Relaxed structures from a DFT study of the reaction SiF4(g) → SiF3* + F* (dissociative adsorption; SiF3 goes to the C atom and F to the Si atom) at an atom of a step's edge and a top atom bonded to it (bare Si and bare C) on otherwise H-covered 4H-SiC(000-1) with bilayer steps

They can include metastable forms and reference structures, such as a clean host or a free molecule. Learned potentials proposed many of the starting structures, and made any amorphous part.

A slab (C80F4H70Si81), relaxed in r2SCAN+rVV10 with the first 96 atoms held:
235
Lattice="12.2996 0 0 0 21.3035 0 0 0 25" pbc="T T F"
H 0 0 6
H 3.075 0 6
H 6.15 0 6
H 9.225 0 6
H 1.537 2.663 6
H 4.612 2.663 6
H 7.687 2.663 6
H 10.762 2.663 6
H 0 5.326 6
H 3.075 5.326 6
H 6.15 5.326 6
H 9.225 5.326 6
H 1.537 7.989 6
H 4.612 7.989 6
H 7.687 7.989 6
H 10.762 7.989 6
H 0 10.652 6
H 3.075 10.652 6
H 6.15 10.652 6
H 9.225 10.652 6
H 1.537 13.315 6
H 4.612 13.315 6
H 7.687 13.315 6
H 10.762 13.315 6
H 0 15.978 6
H 3.075 15.978 6
H 6.15 15.978 6
H 9.225 15.978 6
H 1.537 18.641 6
H 4.612 18.641 6
H 7.687 18.641 6
H 10.762 18.641 6
Si 0 0 7.49
Si 3.075 0 7.49
Si 6.15 0 7.49
Si 9.225 0 7.49
Si 1.537 2.663 7.49
Si 4.612 2.663 7.49
Si 7.687 2.663 7.49
Si 10.762 2.663 7.49
Si 0 5.326 7.49
Si 3.075 5.326 7.49
Si 6.15 5.326 7.49
Si 9.225 5.326 7.49
Si 1.537 7.989 7.49
Si 4.612 7.989 7.49
Si 7.687 7.989 7.49
Si 10.762 7.989 7.49
Si 0 10.652 7.49
Si 3.075 10.652 7.49
Si 6.15 10.652 7.49
Si 9.225 10.652 7.49
Si 1.537 13.315 7.49
Si 4.612 13.315 7.49
Si 7.687 13.315 7.49
Si 10.762 13.315 7.49
Si 0 15.978 7.49
Si 3.075 15.978 7.49
Si 6.15 15.978 7.49
Si 9.225 15.978 7.49
Si 1.537 18.641 7.49
Si 4.612 18.641 7.49
Si 7.687 18.641 7.49
Si 10.762 18.641 7.49
C 0 1.775 8.117
C 3.075 1.775 8.117
C 6.15 1.775 8.117
C 9.225 1.775 8.117
C 1.537 4.438 8.117
C 4.612 4.438 8.117
C 7.687 4.438 8.117
C 10.762 4.438 8.117
C 0 7.101 8.117
C 3.075 7.101 8.117
C 6.15 7.101 8.117
C 9.225 7.101 8.117
C 1.537 9.764 8.117
C 4.612 9.764 8.117
C 7.687 9.764 8.117
C 10.762 9.764 8.117
C 0 12.427 8.117
C 3.075 12.427 8.117
C 6.15 12.427 8.117
C 9.225 12.427 8.117
C 1.537 15.09 8.117
C 4.612 15.09 8.117
C 7.687 15.09 8.117
C 10.762 15.09 8.117
C 0 17.753 8.117
C 3.075 17.753 8.117
C 6.15 17.753 8.117
C 9.225 17.753 8.117
C 1.537 20.416 8.117
C 4.612 20.416 8.117
C 7.687 20.416 8.117
C 10.762 20.416 8.117
Si 0 1.778 10.002
Si 3.075 1.779 10.002
Si 6.15 1.776 10
Si 9.225 1.778 10.002
Si 1.537 4.442 9.999
Si 4.61 4.441 9.999
Si 7.69 4.436 9.999
Si 10.763 4.44 9.999
Si 0.002 7.104 10.001
Si 3.069 7.111 9.999
Si 6.151 7.097 10
Si 9.229 7.101 9.996
Si 1.538 9.759 10.001
Si 4.586 9.773 10.004
Si 7.706 9.764 9.991
Si 10.769 9.761 10
Si 0.004 12.421 9.999
Si 3.078 12.423 10.003
Si 6.139 12.423 10.001
Si 9.228 12.424 9.997
Si 1.539 15.088 10.009
Si 4.612 15.088 10.009
Si 7.686 15.088 10.008
Si 10.764 15.088 10.008
Si 0.001 17.746 10.014
Si 3.075 17.745 10.015
Si 6.15 17.746 10.014
Si 9.225 17.746 10.014
Si 1.538 20.421 9.986
Si 4.612 20.421 9.986
Si 7.687 20.421 9.986
Si 10.762 20.421 9.986
C 1.538 0.889 10.591
C 4.612 0.889 10.591
C 7.687 0.889 10.59
C 10.762 0.888 10.591
C 0 3.554 10.591
C 3.074 3.555 10.592
C 6.149 3.553 10.589
C 9.226 3.553 10.593
C 1.538 6.214 10.583
C 4.612 6.22 10.584
C 7.689 6.216 10.582
C 10.762 6.214 10.583
C -0.001 8.872 10.632
C 3.064 8.87 10.626
C 6.159 8.871 10.626
C 9.228 8.871 10.631
C 1.538 11.532 10.63
C 4.609 11.544 10.642
C 7.688 11.534 10.628
C 10.763 11.532 10.63
C 0 14.193 10.629
C 3.075 14.196 10.629
C 6.151 14.196 10.628
C 9.226 14.194 10.629
C 0 19.536 10.567
C 3.075 19.536 10.567
C 6.15 19.536 10.568
C 9.225 19.536 10.567
C 1.538 16.866 10.664
C 4.613 16.866 10.664
C 7.688 16.866 10.664
C 10.763 16.866 10.664
H 1.537 0.883 11.692
H 4.613 0.884 11.692
H 7.687 0.884 11.692
H 10.762 0.883 11.692
H 6.147 3.535 11.689
H 0 3.558 11.693
H 3.074 3.558 11.693
H 9.224 3.558 11.694
H 1.541 6.203 11.682
H 4.59 6.215 11.684
H 7.711 6.209 11.68
H 10.763 6.199 11.682
H 0 19.583 11.661
H 3.075 19.583 11.662
H 6.15 19.583 11.662
H 9.225 19.583 11.661
Si 6.087 9.193 12.43
Si 0.011 8.864 12.514
Si 3.114 8.886 12.531
Si 9.229 8.862 12.507
Si 1.542 11.507 12.522
Si 7.696 11.546 12.514
Si 10.77 11.512 12.519
Si 0.003 14.169 12.517
Si 3.078 14.164 12.518
Si 6.148 14.17 12.516
Si 9.228 14.177 12.516
Si 4.607 11.479 12.573
Si 1.539 16.838 12.565
Si 4.613 16.839 12.565
Si 7.688 16.841 12.565
Si 10.764 16.841 12.565
H 3.083 7.466 13.017
H 9.21 7.463 13.042
H 12.295 7.46 13.034
C 1.543 9.73 13.118
C 7.688 9.73 13.12
C 10.761 9.729 13.12
C 0.003 12.393 13.116
C 3.071 12.393 13.126
C 6.155 12.397 13.121
C 9.235 12.397 13.119
C 1.54 15.045 13.115
C 4.613 15.047 13.115
C 7.688 15.047 13.114
C 10.765 15.048 13.115
C 4.604 9.727 13.157
C 0.002 17.597 13.314
C 3.076 17.597 13.314
C 6.151 17.597 13.314
C 9.226 17.598 13.314
H 0.004 18.688 13.303
H 3.075 18.687 13.303
H 6.15 18.688 13.304
H 9.226 18.689 13.304
F 6.267 6.72 13.709
F 7.479 4.482 13.819
F 4.933 4.552 13.886
H 1.556 9.738 14.217
H 10.763 9.733 14.219
H 7.628 9.761 14.214
H 0.004 12.4 14.217
H 3.059 12.394 14.226
H 6.169 12.404 14.221
H 9.229 12.405 14.219
H 1.539 15.033 14.216
H 4.614 15.034 14.216
H 7.688 15.036 14.215
H 10.765 15.037 14.216
Si 6.238 5.282 14.325
H 0.001 17.295 14.37
H 3.076 17.295 14.37
H 6.151 17.295 14.37
H 9.226 17.296 14.37
F 6.289 5.391 15.877

A slab (C80F4H70Si81), relaxed in r2SCAN+rVV10 with the first 96 atoms held:
235
Lattice="12.2996 0 0 0 21.3035 0 0 0 25" pbc="T T F"
H 0 0 6
H 3.075 0 6
H 6.15 0 6
H 9.225 0 6
H 1.537 2.663 6
H 4.612 2.663 6
H 7.687 2.663 6
H 10.762 2.663 6
H 0 5.326 6
H 3.075 5.326 6
H 6.15 5.326 6
H 9.225 5.326 6
H 1.537 7.989 6
H 4.612 7.989 6
H 7.687 7.989 6
H 10.762 7.989 6
H 0 10.652 6
H 3.075 10.652 6
H 6.15 10.652 6
H 9.225 10.652 6
H 1.537 13.315 6
H 4.612 13.315 6
H 7.687 13.315 6
H 10.762 13.315 6
H 0 15.978 6
H 3.075 15.978 6
H 6.15 15.978 6
H 9.225 15.978 6
H 1.537 18.641 6
H 4.612 18.641 6
H 7.687 18.641 6
H 10.762 18.641 6
Si 0 0 7.49
Si 3.075 0 7.49
Si 6.15 0 7.49
Si 9.225 0 7.49
Si 1.537 2.663 7.49
Si 4.612 2.663 7.49
Si 7.687 2.663 7.49
Si 10.762 2.663 7.49
Si 0 5.326 7.49
Si 3.075 5.326 7.49
Si 6.15 5.326 7.49
Si 9.225 5.326 7.49
Si 1.537 7.989 7.49
Si 4.612 7.989 7.49
Si 7.687 7.989 7.49
Si 10.762 7.989 7.49
Si 0 10.652 7.49
Si 3.075 10.652 7.49
Si 6.15 10.652 7.49
Si 9.225 10.652 7.49
Si 1.537 13.315 7.49
Si 4.612 13.315 7.49
Si 7.687 13.315 7.49
Si 10.762 13.315 7.49
Si 0 15.978 7.49
Si 3.075 15.978 7.49
Si 6.15 15.978 7.49
Si 9.225 15.978 7.49
Si 1.537 18.641 7.49
Si 4.612 18.641 7.49
Si 7.687 18.641 7.49
Si 10.762 18.641 7.49
C 0 1.775 8.117
C 3.075 1.775 8.117
C 6.15 1.775 8.117
C 9.225 1.775 8.117
C 1.537 4.438 8.117
C 4.612 4.438 8.117
C 7.687 4.438 8.117
C 10.762 4.438 8.117
C 0 7.101 8.117
C 3.075 7.101 8.117
C 6.15 7.101 8.117
C 9.225 7.101 8.117
C 1.537 9.764 8.117
C 4.612 9.764 8.117
C 7.687 9.764 8.117
C 10.762 9.764 8.117
C 0 12.427 8.117
C 3.075 12.427 8.117
C 6.15 12.427 8.117
C 9.225 12.427 8.117
C 1.537 15.09 8.117
C 4.612 15.09 8.117
C 7.687 15.09 8.117
C 10.762 15.09 8.117
C 0 17.753 8.117
C 3.075 17.753 8.117
C 6.15 17.753 8.117
C 9.225 17.753 8.117
C 1.537 20.416 8.117
C 4.612 20.416 8.117
C 7.687 20.416 8.117
C 10.762 20.416 8.117
Si 0 1.779 10.002
Si 3.075 1.779 10.003
Si 6.15 1.779 10.003
Si 9.225 1.779 10.003
Si 1.538 4.44 9.999
Si 4.612 4.439 9.998
Si 7.687 4.44 9.998
Si 10.762 4.44 9.999
Si -0.001 7.102 9.999
Si 3.076 7.099 10
Si 6.149 7.096 10.002
Si 9.225 7.101 9.999
Si 1.535 9.762 9.999
Si 4.61 9.762 9.998
Si 7.691 9.762 9.999
Si 10.762 9.761 9.998
Si -0.001 12.423 9.998
Si 3.073 12.423 10
Si 6.151 12.423 9.999
Si 9.227 12.423 9.998
Si 1.537 15.089 10.008
Si 4.612 15.09 10.007
Si 7.688 15.09 10.008
Si 10.762 15.089 10.008
Si 0 17.747 10.014
Si 3.075 17.747 10.014
Si 6.15 17.747 10.014
Si 9.225 17.747 10.014
Si 1.537 20.422 9.986
Si 4.612 20.422 9.986
Si 7.687 20.422 9.986
Si 10.762 20.422 9.986
C 1.537 0.889 10.591
C 4.612 0.889 10.591
C 7.687 0.889 10.591
C 10.762 0.889 10.591
C 0 3.555 10.591
C 3.075 3.554 10.591
C 6.15 3.555 10.591
C 9.225 3.554 10.591
C 1.537 6.216 10.583
C 4.611 6.214 10.582
C 7.688 6.215 10.582
C 10.762 6.216 10.582
C -0.001 8.873 10.627
C 3.078 8.876 10.633
C 6.146 8.876 10.645
C 9.225 8.873 10.627
C 1.537 11.533 10.629
C 4.613 11.529 10.638
C 7.688 11.534 10.628
C 10.762 11.533 10.63
C 0 14.194 10.628
C 3.075 14.195 10.626
C 6.15 14.195 10.626
C 9.225 14.194 10.629
C 0 19.537 10.567
C 3.075 19.537 10.567
C 6.15 19.537 10.567
C 9.225 19.537 10.567
C 1.538 16.866 10.664
C 4.612 16.866 10.663
C 7.687 16.866 10.664
C 10.762 16.866 10.664
H 1.537 0.883 11.692
H 4.612 0.884 11.692
H 7.687 0.884 11.692
H 10.762 0.883 11.692
H 0 3.558 11.693
H 3.076 3.558 11.692
H 6.149 3.561 11.692
H 9.224 3.559 11.692
H 1.536 6.198 11.682
H 4.617 6.197 11.68
H 7.683 6.199 11.68
H 10.762 6.199 11.682
H 0 19.584 11.661
H 3.075 19.584 11.661
H 6.15 19.584 11.661
H 9.225 19.584 11.661
Si 3.064 8.86 12.508
Si 6.159 8.901 12.504
Si 9.23 8.862 12.506
Si 12.298 8.865 12.507
Si 1.535 11.516 12.519
Si 4.612 11.53 12.528
Si 7.691 11.52 12.517
Si 10.764 11.515 12.521
Si 0 14.173 12.518
Si 3.075 14.175 12.514
Si 6.15 14.176 12.513
Si 9.225 14.173 12.518
Si 1.538 16.842 12.565
Si 4.612 16.843 12.565
Si 7.687 16.842 12.565
Si 10.762 16.842 12.565
H 0 7.464 13.03
H 3.077 7.463 13.028
H 9.234 7.463 13.028
F 6.144 7.399 13.101
C 1.535 9.734 13.114
C 7.689 9.732 13.112
C 10.762 9.735 13.117
C 0.001 12.397 13.117
C 3.072 12.399 13.116
C 6.153 12.399 13.115
C 9.226 12.396 13.116
C 1.538 15.048 13.114
C 4.613 15.048 13.113
C 7.687 15.048 13.114
C 10.763 15.049 13.115
C 4.616 9.73 13.184
C 0 17.598 13.314
C 3.075 17.599 13.314
C 6.15 17.599 13.314
C 9.225 17.599 13.314
H 0.001 18.689 13.303
H 3.075 18.689 13.303
H 6.15 18.689 13.303
H 9.225 18.689 13.303
H 1.521 9.74 14.211
H 7.695 9.743 14.209
H 10.763 9.732 14.216
H 0.004 12.402 14.217
H 3.06 12.41 14.215
H 6.167 12.416 14.214
H 9.222 12.401 14.217
H 1.54 15.035 14.215
H 4.613 15.034 14.213
H 7.685 15.035 14.214
H 10.763 15.037 14.216
H 0 17.298 14.37
H 3.075 17.298 14.37
H 6.15 17.298 14.37
H 9.225 17.298 14.37
Si 4.601 9.666 14.993
F 4.579 8.199 15.571
F 3.35 10.393 15.644
F 5.851 10.372 15.669

A slab (C80F4H70Si81), relaxed in r2SCAN+rVV10 with the first 96 atoms held:
235
Lattice="12.2996 0 0 0 21.3035 0 0 0 25" pbc="T T F"
H 0 0 6
H 3.075 0 6
H 6.15 0 6
H 9.225 0 6
H 1.537 2.663 6
H 4.612 2.663 6
H 7.687 2.663 6
H 10.762 2.663 6
H 0 5.326 6
H 3.075 5.326 6
H 6.15 5.326 6
H 9.225 5.326 6
H 1.537 7.989 6
H 4.612 7.989 6
H 7.687 7.989 6
H 10.762 7.989 6
H 0 10.652 6
H 3.075 10.652 6
H 6.15 10.652 6
H 9.225 10.652 6
H 1.537 13.315 6
H 4.612 13.315 6
H 7.687 13.315 6
H 10.762 13.315 6
H 0 15.978 6
H 3.075 15.978 6
H 6.15 15.978 6
H 9.225 15.978 6
H 1.537 18.641 6
H 4.612 18.641 6
H 7.687 18.641 6
H 10.762 18.641 6
Si 0 0 7.49
Si 3.075 0 7.49
Si 6.15 0 7.49
Si 9.225 0 7.49
Si 1.537 2.663 7.49
Si 4.612 2.663 7.49
Si 7.687 2.663 7.49
Si 10.762 2.663 7.49
Si 0 5.326 7.49
Si 3.075 5.326 7.49
Si 6.15 5.326 7.49
Si 9.225 5.326 7.49
Si 1.537 7.989 7.49
Si 4.612 7.989 7.49
Si 7.687 7.989 7.49
Si 10.762 7.989 7.49
Si 0 10.652 7.49
Si 3.075 10.652 7.49
Si 6.15 10.652 7.49
Si 9.225 10.652 7.49
Si 1.537 13.315 7.49
Si 4.612 13.315 7.49
Si 7.687 13.315 7.49
Si 10.762 13.315 7.49
Si 0 15.978 7.49
Si 3.075 15.978 7.49
Si 6.15 15.978 7.49
Si 9.225 15.978 7.49
Si 1.537 18.641 7.49
Si 4.612 18.641 7.49
Si 7.687 18.641 7.49
Si 10.762 18.641 7.49
C 0 1.775 8.117
C 3.075 1.775 8.117
C 6.15 1.775 8.117
C 9.225 1.775 8.117
C 1.537 4.438 8.117
C 4.612 4.438 8.117
C 7.687 4.438 8.117
C 10.762 4.438 8.117
C 0 7.101 8.117
C 3.075 7.101 8.117
C 6.15 7.101 8.117
C 9.225 7.101 8.117
C 1.537 9.764 8.117
C 4.612 9.764 8.117
C 7.687 9.764 8.117
C 10.762 9.764 8.117
C 0 12.427 8.117
C 3.075 12.427 8.117
C 6.15 12.427 8.117
C 9.225 12.427 8.117
C 1.537 15.09 8.117
C 4.612 15.09 8.117
C 7.687 15.09 8.117
C 10.762 15.09 8.117
C 0 17.753 8.117
C 3.075 17.753 8.117
C 6.15 17.753 8.117
C 9.225 17.753 8.117
C 1.537 20.416 8.117
C 4.612 20.416 8.117
C 7.687 20.416 8.117
C 10.762 20.416 8.117
Si 0 1.779 10.002
Si 3.075 1.779 10.003
Si 6.15 1.779 10.003
Si 9.225 1.779 10.003
Si 1.538 4.441 9.999
Si 4.612 4.44 9.998
Si 7.688 4.44 9.998
Si 10.762 4.44 9.999
Si 0 7.103 9.999
Si 3.076 7.1 10
Si 6.149 7.096 10.003
Si 9.225 7.101 9.999
Si 1.535 9.763 9.998
Si 4.611 9.761 9.999
Si 7.691 9.762 9.999
Si 10.763 9.761 9.998
Si -0.001 12.423 9.998
Si 3.073 12.422 10
Si 6.151 12.423 9.999
Si 9.226 12.424 9.998
Si 1.537 15.089 10.007
Si 4.612 15.09 10.007
Si 7.688 15.089 10.008
Si 10.762 15.089 10.008
Si 0 17.747 10.014
Si 3.075 17.747 10.014
Si 6.15 17.747 10.014
Si 9.225 17.747 10.014
Si 1.537 20.422 9.986
Si 4.612 20.422 9.986
Si 7.687 20.422 9.986
Si 10.762 20.422 9.986
C 1.537 0.889 10.59
C 4.612 0.889 10.591
C 7.687 0.889 10.591
C 10.762 0.889 10.59
C 0 3.555 10.591
C 3.075 3.554 10.591
C 6.15 3.555 10.591
C 9.225 3.554 10.591
C 1.537 6.217 10.583
C 4.611 6.214 10.581
C 7.689 6.215 10.581
C 10.763 6.216 10.582
C 0 8.874 10.629
C 3.077 8.877 10.632
C 6.146 8.875 10.646
C 9.226 8.873 10.627
C 1.536 11.533 10.628
C 4.613 11.529 10.64
C 7.688 11.534 10.627
C 10.762 11.533 10.629
C 0 14.194 10.628
C 3.075 14.195 10.625
C 6.149 14.194 10.627
C 9.225 14.194 10.628
C 0 19.536 10.567
C 3.075 19.536 10.567
C 6.15 19.536 10.567
C 9.225 19.536 10.567
C 1.537 16.866 10.664
C 4.612 16.866 10.664
C 7.687 16.866 10.664
C 10.762 16.866 10.664
H 1.537 0.883 11.692
H 4.612 0.884 11.692
H 7.687 0.884 11.692
H 10.762 0.883 11.692
H 0 3.558 11.692
H 3.076 3.559 11.692
H 6.15 3.561 11.692
H 9.224 3.559 11.692
H 1.536 6.199 11.682
H 4.617 6.197 11.68
H 7.684 6.199 11.68
H 10.762 6.199 11.682
H 0 19.583 11.661
H 3.075 19.583 11.661
H 6.15 19.583 11.661
H 9.225 19.584 11.661
Si 3.065 8.86 12.507
Si 6.159 8.901 12.506
Si 9.229 8.864 12.506
Si 12.298 8.867 12.509
Si 1.534 11.518 12.516
Si 4.61 11.527 12.531
Si 7.692 11.52 12.515
Si 10.763 11.516 12.52
Si 0 14.173 12.517
Si 3.074 14.174 12.512
Si 6.15 14.174 12.515
Si 9.225 14.173 12.517
Si 1.537 16.842 12.565
Si 4.612 16.841 12.565
Si 7.687 16.841 12.565
Si 10.762 16.842 12.565
H 0.003 7.467 13.033
H 3.078 7.46 13.017
H 9.232 7.465 13.03
F 6.134 7.398 13.105
C 1.538 9.737 13.115
C 7.689 9.736 13.111
C 10.762 9.736 13.118
C 0 12.397 13.116
C 3.07 12.398 13.112
C 6.153 12.395 13.118
C 9.226 12.397 13.116
C 1.538 15.048 13.114
C 4.612 15.046 13.113
C 7.687 15.047 13.114
C 10.762 15.049 13.115
C 4.616 9.726 13.186
C 0 17.599 13.314
C 3.075 17.598 13.314
C 6.15 17.598 13.314
C 9.224 17.598 13.314
H 0.001 18.689 13.303
H 3.076 18.688 13.303
H 6.149 18.688 13.303
H 9.223 18.689 13.303
H 1.526 9.73 14.214
H 7.695 9.736 14.208
H 10.761 9.733 14.218
H 0.003 12.403 14.217
H 3.065 12.419 14.21
H 6.156 12.416 14.217
H 9.223 12.402 14.217
H 1.541 15.034 14.214
H 4.61 15.031 14.214
H 7.685 15.035 14.215
H 10.762 15.037 14.216
H 0 17.298 14.37
H 3.075 17.297 14.37
H 6.15 17.297 14.37
H 9.224 17.298 14.37
Si 4.597 9.65 14.998
F 3.438 8.739 15.574
F 5.927 9.089 15.646
F 4.386 11.063 15.694
